Relaxed structures from a DFT study of C on In's site at the P core of the 30° Shockley partial in InP (F-43m)

They can include metastable forms and reference structures, such as a clean host or a free molecule. Learned potentials proposed many of the starting structures, and made any amorphous part.

The defect in the dipole's cell (CIn287P288, net moment 1 μB), relaxed in r2SCAN:
576
Lattice="22.3452 -20.4671 0.9988 21.172 20.4671 -0.9253 0 0 16.707" pbc="T T T"
P 13.009 9.777 -0.408
In 27.543 7.219 -0.252
In 15.438 10.626 -0.275
In 29.901 10.622 -0.331
P 17.89 6.381 -0.23
P 25.138 6.374 -0.192
In 20.312 7.225 -0.192
P 20.293 9.782 -0.202
P 27.505 9.778 -0.244
In 22.708 10.633 -0.196
P 15.475 13.189 -0.245
P 22.723 13.19 -0.15
In 17.901 14.042 -0.164
In 25.132 14.04 -0.184
In 25.211 3.817 -0.136
P 17.982 16.6 -0.067
P 25.161 16.594 -0.083
In 20.408 17.47 -0.043
P 13.438 -0.473 0.092
In 27.994 -2.981 0.23
P 10.824 -3.863 0.299
In 11.062 -6.462 0.385
P 32.98 -3.743 0.369
In 32.953 -6.324 0.483
P 8.7 -7.305 0.676
In 6.365 -2.978 0.832
In 35.422 -2.928 0.855
P 6.349 -0.429 0.954
In 4.021 0.486 1.029
P 42.964 -0.438 1.117
In 40.567 0.424 1.178
P 35.62 -0.395 1.287
P 4.406 3.011 1.256
In 6.878 3.787 1.311
P 6.93 6.353 1.418
In 35.922 3.893 1.519
P 35.964 6.447 1.551
In 9.363 7.189 1.609
P 9.918 -0.695 1.733
P 11.885 2.916 1.73
P 33.518 3.13 1.692
In 31.146 7.292 1.709
P 31.127 9.84 1.742
In 11.799 10.666 1.661
In 14.297 3.82 1.846
P 14.243 6.377 1.761
P 28.76 6.391 1.831
P 16.658 9.784 1.825
P 19.166 2.966 1.945
In 28.822 3.828 1.89
P 21.517 6.369 1.905
In 16.668 7.225 1.85
In 23.929 7.216 1.898
P 23.899 9.773 1.894
In 19.08 10.632 1.885
In 26.306 10.618 1.857
P 19.104 13.191 1.928
P 26.289 13.173 1.906
In 21.52 14.045 1.948
P 31.263 -0.454 1.98
P 26.422 2.969 1.956
In 21.583 3.812 1.965
P 21.58 16.603 2.047
In 23.989 17.474 2.032
P 16.896 -0.434 2.146
P 24.166 -0.444 2.099
In 12.188 0.402 2.119
In 19.309 0.413 2.11
In 26.569 0.414 2.067
P 21.913 -3.839 2.238
In 16.991 -2.992 2.223
P 19.529 -17.482 2.301
In 21.935 -16.618 2.255
P 22.006 -14.06 2.333
In 24.421 -13.209 2.341
P 19.576 -7.237 2.333
In 21.988 -6.394 2.322
P 14.554 -3.832 2.265
In 24.33 -2.996 2.257
In 33.507 0.663 2.335
In 17.197 -13.19 2.392
P 24.446 -10.651 2.364
P 17.198 -10.636 2.409
In 19.606 -9.793 2.362
In 26.869 -9.813 2.411
P 26.859 -7.253 2.376
In 14.715 -6.385 2.397
P 29.233 -3.841 2.352
In 31.655 -2.952 2.394
In 12.347 -9.747 2.523
P 12.29 -7.169 2.514
In 29.281 -6.399 2.455
P 31.732 -10.7 2.556
P 34.169 -7.224 2.599
In 9.921 -3.125 2.609
In 7.508 -6.443 2.773
In 36.605 -6.401 2.831
P 7.526 -3.898 2.872
P 36.668 -3.841 2.925
In 7.793 0.413 2.878
In 39.117 -3.008 3.029
P 2.959 -0.435 3.139
P 39.371 -0.458 3.25
In 0.572 0.438 3.186
In 36.979 0.377 3.356
P 8.136 2.915 3.405
P 37.095 2.963 3.571
In 34.763 7.296 3.647
P 10.585 6.308 3.727
In 10.589 3.726 3.758
In 32.377 3.989 3.809
P 32.341 6.519 3.801
In 13.002 7.213 3.832
P 13.011 9.786 3.771
In 29.92 10.65 3.847
In 27.552 7.23 3.924
P 27.52 9.786 3.933
In 15.437 10.637 3.904
P 15.465 13.201 3.934
P 15.522 2.97 3.967
P 30.032 2.969 3.965
In 17.95 3.816 4.023
In 25.21 3.816 4.037
P 17.886 6.372 3.951
P 25.146 6.374 3.983
In 20.306 7.219 3.989
P 20.286 9.777 3.977
In 22.699 10.628 3.986
P 22.71 13.188 4.033
In 17.891 14.042 4.02
In 25.116 14.046 4.01
In 30.119 0.388 4.106
P 22.805 2.964 4.059
P 17.957 16.6 4.127
P 25.169 16.608 4.107
P 27.727 -0.453 4.193
P 20.558 -0.441 4.181
In 15.641 0.424 4.214
In 22.957 0.411 4.175
In 20.378 17.464 4.15
P 23.129 -17.471 4.344
P 18.258 -3.836 4.305
In 20.675 -2.994 4.304
P 13.201 -0.436 4.333
In 18.315 -16.628 4.397
In 25.549 -16.606 4.352
P 25.629 -14.051 4.436
In 20.794 -13.208 4.426
P 20.811 -10.648 4.449
In 23.225 -9.801 4.448
P 23.205 -7.243 4.419
In 18.355 -6.389 4.413
P 25.558 -3.85 4.364
In 13.472 -2.986 4.423
In 27.979 -2.997 4.413
P 18.387 -14.065 4.467
In 28.061 -13.223 4.495
P 28.097 -10.658 4.51
In 15.987 -9.79 4.499
P 15.948 -7.236 4.465
In 25.626 -6.406 4.451
P 32.997 -3.73 4.544
P 13.577 -10.62 4.577
In 30.524 -9.802 4.623
P 30.538 -7.227 4.563
In 11.111 -6.382 4.663
In 32.959 -6.314 4.658
P 11.078 -3.8 4.735
P 8.729 -7.265 4.83
In 6.401 -3.002 4.992
In 35.467 -2.97 5.028
P 6.704 -0.445 5.057
In 33.592 0.656 5.137
In 4.272 0.434 5.175
P 42.88 -0.442 5.318
In 40.49 0.429 5.387
P 4.44 2.988 5.425
P 35.84 -0.469 5.49
In 6.88 3.816 5.481
P 6.935 6.378 5.588
In 35.947 3.907 5.673
P 35.967 6.459 5.725
In 9.366 7.208 5.785
In 11.801 10.676 5.84
P 11.841 2.887 5.926
P 33.562 3.108 5.867
P 14.231 6.362 5.943
In 31.135 7.295 5.909
P 31.127 9.838 5.924
In 14.272 3.798 6.031
In 28.809 3.828 6.033
P 28.752 6.388 6.007
In 16.659 7.218 6.026
P 16.653 9.779 6
In 26.31 10.618 6.032
P 19.188 2.976 6.122
P 26.411 2.966 6.131
In 21.6 3.82 6.142
P 21.526 6.375 6.081
In 23.938 7.218 6.072
P 23.903 9.774 6.07
In 19.075 10.627 6.064
P 19.1 13.186 6.105
P 26.301 13.172 6.082
In 21.514 14.043 6.13
P 31.466 -0.382 6.182
P 21.581 16.602 6.225
In 23.986 17.48 6.214
P 16.962 -0.437 6.251
P 24.136 -0.449 6.288
In 19.355 0.425 6.25
In 26.529 0.411 6.266
In 21.919 -16.612 6.436
P 21.901 -3.838 6.409
In 17.102 -2.991 6.415
In 24.32 -3.001 6.432
P 19.51 -17.478 6.479
P 21.999 -14.054 6.512
In 24.413 -13.196 6.521
P 24.445 -10.639 6.542
In 19.603 -9.789 6.538
P 19.569 -7.233 6.506
In 21.982 -6.393 6.498
P 14.717 -3.861 6.47
P 29.257 -3.818 6.525
In 12.094 0.396 6.539
In 17.201 -13.186 6.565
P 17.194 -10.631 6.584
In 26.872 -9.802 6.59
P 26.867 -7.24 6.552
In 14.757 -6.416 6.571
In 29.292 -6.382 6.631
In 31.682 -2.907 6.569
P 31.734 -10.685 6.733
In 12.377 -9.837 6.692
P 12.367 -7.294 6.675
P 34.17 -7.216 6.778
In 7.53 -6.457 6.943
In 9.91 -3.099 6.933
In 36.606 -6.4 7.024
P 7.523 -3.911 7.057
P 36.663 -3.842 7.137
In 39.106 -2.993 7.229
P 3.003 -0.425 7.233
In 0.608 0.438 7.305
In 7.676 0.447 7.268
P 39.311 -0.439 7.478
In 36.918 0.459 7.612
P 8.09 2.966 7.595
P 9.931 -0.628 7.739
P 37.094 3.018 7.76
In 34.758 7.279 7.838
In 10.562 3.746 7.944
P 10.579 6.324 7.905
P 13.013 9.793 7.949
In 32.36 3.906 7.959
P 32.348 6.46 7.971
In 13 7.221 8.01
In 29.912 10.646 8.027
P 15.557 2.977 8.134
P 29.993 3.001 8.133
P 17.898 6.391 8.125
In 27.549 7.22 8.106
P 27.517 9.776 8.11
In 15.443 10.635 8.084
P 15.481 13.197 8.114
In 30.171 0.451 8.212
P 22.808 2.968 8.243
In 17.969 3.839 8.193
In 25.216 3.818 8.22
P 25.142 6.374 8.164
In 20.317 7.23 8.164
P 20.291 9.785 8.154
In 22.705 10.632 8.163
P 22.713 13.188 8.211
In 17.907 14.047 8.2
In 25.12 14.038 8.183
P 27.776 -0.437 8.34
P 17.996 16.604 8.303
P 25.157 16.593 8.287
In 20.429 17.468 8.347
P 20.532 -0.432 8.374
In 15.857 0.441 8.36
In 22.936 0.413 8.367
P 23.135 -17.471 8.51
In 25.556 -16.61 8.512
P 18.299 -3.834 8.518
P 25.564 -3.841 8.538
In 20.702 -2.985 8.497
P 13.525 -0.489 8.451
In 18.327 -16.614 8.586
P 18.387 -14.052 8.648
P 25.632 -14.054 8.603
In 20.796 -13.201 8.608
P 20.811 -10.641 8.627
In 23.227 -9.795 8.628
P 23.206 -7.237 8.595
In 18.364 -6.391 8.6
In 25.629 -6.399 8.628
In 13.562 -3.048 8.587
In 27.987 -2.983 8.581
In 28.062 -13.221 8.672
P 28.095 -10.657 8.689
In 15.984 -9.801 8.684
P 15.962 -7.248 8.66
P 30.533 -7.229 8.742
P 32.98 -3.74 8.723
P 13.574 -10.634 8.791
In 30.522 -9.803 8.804
In 11.192 -6.575 8.818
In 32.954 -6.32 8.838
P 11.251 -4.064 8.807
P 8.749 -7.281 9.002
In 6.374 -3.004 9.169
In 35.424 -2.926 9.209
P 6.404 -0.441 9.273
In 4.071 0.472 9.384
P 42.967 -0.438 9.483
In 40.57 0.426 9.538
P 35.62 -0.392 9.641
P 4.408 3.008 9.611
In 6.859 3.835 9.671
P 6.925 6.389 9.78
In 35.923 3.892 9.876
P 35.964 6.444 9.915
P 9.998 -0.683 9.979
P 33.519 3.129 10.047
In 9.365 7.201 9.972
In 11.8 10.672 10.019
P 11.896 2.921 10.064
P 14.25 6.385 10.114
In 31.143 7.298 10.066
P 31.13 9.845 10.102
In 14.304 3.827 10.189
In 28.823 3.83 10.247
P 28.76 6.393 10.191
In 16.674 7.233 10.204
P 16.666 9.792 10.182
P 23.913 9.786 10.248
In 19.089 10.641 10.244
In 26.322 10.636 10.206
P 31.26 -0.454 10.333
P 19.18 2.979 10.303
P 26.423 2.972 10.313
In 21.595 3.825 10.321
P 21.527 6.381 10.261
In 23.939 7.229 10.253
P 19.12 13.2 10.29
P 26.326 13.192 10.252
In 21.539 14.055 10.317
In 26.57 0.416 10.423
P 21.646 16.612 10.431
In 24.083 17.465 10.444
P 16.953 -0.432 10.504
P 24.168 -0.441 10.456
In 12.246 0.405 10.451
In 19.348 0.429 10.469
In 21.936 -16.617 10.614
P 21.917 -3.834 10.6
In 17.112 -2.986 10.615
In 24.334 -2.994 10.613
P 19.529 -17.48 10.656
P 22.004 -14.058 10.688
In 17.195 -13.188 10.749
In 24.421 -13.208 10.698
P 24.443 -10.649 10.719
In 19.604 -9.789 10.718
P 26.855 -7.253 10.731
P 19.576 -7.233 10.692
In 21.988 -6.39 10.678
P 14.737 -3.868 10.685
P 29.228 -3.84 10.704
In 31.651 -2.952 10.746
In 33.505 0.661 10.69
P 17.195 -10.634 10.769
In 26.868 -9.814 10.772
In 14.757 -6.417 10.757
In 29.278 -6.398 10.81
P 31.733 -10.69 10.915
In 12.376 -9.812 10.912
P 12.366 -7.271 10.941
In 10.095 -3.159 10.872
P 34.17 -7.219 10.955
In 7.554 -6.421 11.106
In 36.606 -6.398 11.188
P 7.646 -3.876 11.171
In 7.884 0.422 11.166
P 36.669 -3.838 11.281
In 39.118 -3.007 11.388
P 2.99 -0.436 11.494
In 0.596 0.434 11.54
P 39.369 -0.457 11.605
In 36.978 0.377 11.712
P 8.141 2.925 11.734
P 37.096 2.963 11.929
In 34.769 7.285 12.022
In 10.593 3.706 12.098
P 10.59 6.294 12.081
P 13.012 9.781 12.126
In 32.377 3.99 12.163
P 32.343 6.519 12.154
In 13.002 7.206 12.185
In 29.935 10.7 12.202
P 15.519 2.96 12.314
P 30.033 2.969 12.321
P 17.891 6.377 12.304
P 25.156 6.39 12.338
In 20.313 7.231 12.344
In 27.56 7.255 12.281
P 20.306 9.792 12.332
P 27.539 9.816 12.286
In 15.437 10.636 12.259
In 22.724 10.651 12.342
P 15.467 13.2 12.289
P 22.813 2.974 12.416
In 17.947 3.819 12.376
In 25.216 3.83 12.394
P 22.766 13.215 12.391
In 17.894 14.043 12.375
In 25.182 14.083 12.366
P 27.727 -0.452 12.548
P 20.572 -0.435 12.549
In 22.968 0.42 12.536
In 30.118 0.388 12.461
P 17.966 16.601 12.481
In 20.391 17.463 12.502
P 13.254 -0.503 12.625
In 15.665 0.412 12.553
P 23.138 -17.474 12.699
In 25.558 -16.611 12.71
P 18.299 -3.836 12.717
P 25.558 -3.848 12.723
In 13.4 -3.087 12.71
In 20.704 -2.989 12.686
In 18.315 -16.626 12.753
P 18.386 -14.063 12.824
P 25.631 -14.055 12.792
In 20.793 -13.206 12.781
P 20.809 -10.646 12.805
In 23.224 -9.798 12.803
P 23.204 -7.241 12.775
In 18.364 -6.391 12.783
In 25.626 -6.405 12.808
In 27.979 -2.996 12.768
In 28.063 -13.229 12.871
P 28.096 -10.662 12.873
In 15.994 -9.789 12.869
P 15.961 -7.239 12.853
P 30.535 -7.227 12.918
P 32.992 -3.731 12.897
P 13.592 -10.637 12.979
In 30.522 -9.802 12.982
In 32.956 -6.315 13.013
In 11.146 -6.217 12.964
P 11.012 -3.686 13.145
P 8.786 -7.21 13.174
P 4.215 -3.825 13.43
In 6.689 -2.951 13.362
In 35.461 -2.97 13.38
P 6.764 -0.401 13.373
In 4.303 0.43 13.523
In 33.591 0.655 13.489
P 42.884 -0.443 13.664
In 40.493 0.429 13.737
P 35.837 -0.47 13.844
P 4.458 2.982 13.782
In 6.914 3.762 13.853
In 35.948 3.902 14.034
P 6.945 6.336 13.953
P 35.973 6.453 14.096
In 9.368 7.191 14.138
P 33.562 3.107 14.22
In 11.798 10.669 14.192
P 11.791 2.772 14.274
P 14.213 6.316 14.293
In 31.139 7.306 14.258
P 31.128 9.851 14.275
In 14.235 3.737 14.376
In 28.812 3.835 14.386
P 21.54 6.391 14.434
P 28.756 6.397 14.36
In 16.643 7.196 14.377
In 23.954 7.252 14.424
P 16.65 9.763 14.353
P 23.947 9.818 14.423
In 19.074 10.622 14.415
In 26.36 10.695 14.381
P 26.416 13.277 14.438
P 31.466 -0.382 14.536
P 19.187 2.979 14.475
P 26.414 2.971 14.485
In 21.602 3.832 14.494
P 19.111 13.184 14.455
In 21.528 14.046 14.474
In 24.033 17.478 14.531
P 16.949 -0.438 14.614
P 24.141 -0.446 14.648
In 19.348 0.426 14.61
In 26.533 0.415 14.623
P 21.615 16.605 14.564
P 19.513 -17.479 14.832
In 21.923 -16.615 14.788
P 14.651 -3.848 14.827
P 21.912 -3.838 14.788
In 17.051 -2.993 14.784
In 24.328 -2.997 14.796
In 12.078 0.23 14.787
P 22 -14.056 14.864
In 17.204 -13.185 14.924
In 24.413 -13.197 14.873
P 24.446 -10.64 14.894
In 19.607 -9.79 14.899
In 26.872 -9.804 14.948
P 19.575 -7.235 14.875
P 26.867 -7.242 14.908
In 14.737 -6.395 14.941
In 21.987 -6.393 14.86
P 29.258 -3.818 14.879
In 31.682 -2.908 14.923
P 17.199 -10.631 14.952
P 12.325 -7.222 15.018
In 29.292 -6.381 14.986
P 31.733 -10.699 15.087
In 12.363 -9.775 15.053
P 34.166 -7.223 15.13
In 7.678 -6.322 15.301
In 36.601 -6.403 15.375
P 36.655 -3.845 15.486
P 7.955 -3.682 15.579
In 39.096 -2.994 15.571
P 3.008 -0.425 15.569
In 7.693 0.319 15.65
In 0.61 0.437 15.647
P 39.31 -0.441 15.826
In 36.917 0.455 15.965
P 8.131 2.854 15.961
C 9.54 -2.934 16.104
P 37.097 3.012 16.116
P 9.783 -1.116 16.219
In 34.753 7.3 16.192
In 10.574 3.71 16.299
In 32.362 3.908 16.31
P 10.579 6.292 16.253
P 32.349 6.464 16.319
In 12.996 7.202 16.358
P 15.534 2.966 16.488
P 29.996 3.003 16.485
In 17.954 3.828 16.543
In 30.174 0.454 16.566
P 22.804 2.966 16.594
P 20.519 -0.435 16.732
P 27.78 -0.436 16.694
In 15.806 0.431 16.703
In 22.927 0.411 16.722
In 13.326 -3.018 16.843
P 23.141 -17.473 16.861
In 18.328 -16.617 16.938
In 25.562 -16.61 16.86
P 18.263 -3.833 16.88
P 25.572 -3.841 16.896
In 20.675 -2.987 16.858
P 18.391 -14.057 17.002
P 25.633 -14.055 16.953
In 20.798 -13.204 16.96
In 28.068 -13.237 17.024
P 28.097 -10.67 17.041
P 20.817 -10.646 16.982
In 15.98 -9.788 17.043
In 23.23 -9.797 16.981
P 15.944 -7.233 17.026
P 23.213 -7.24 16.951
In 18.351 -6.39 16.957
In 25.633 -6.398 16.982
P 13.564 -10.606 17.14
P 30.533 -7.234 17.094
In 30.521 -9.809 17.154
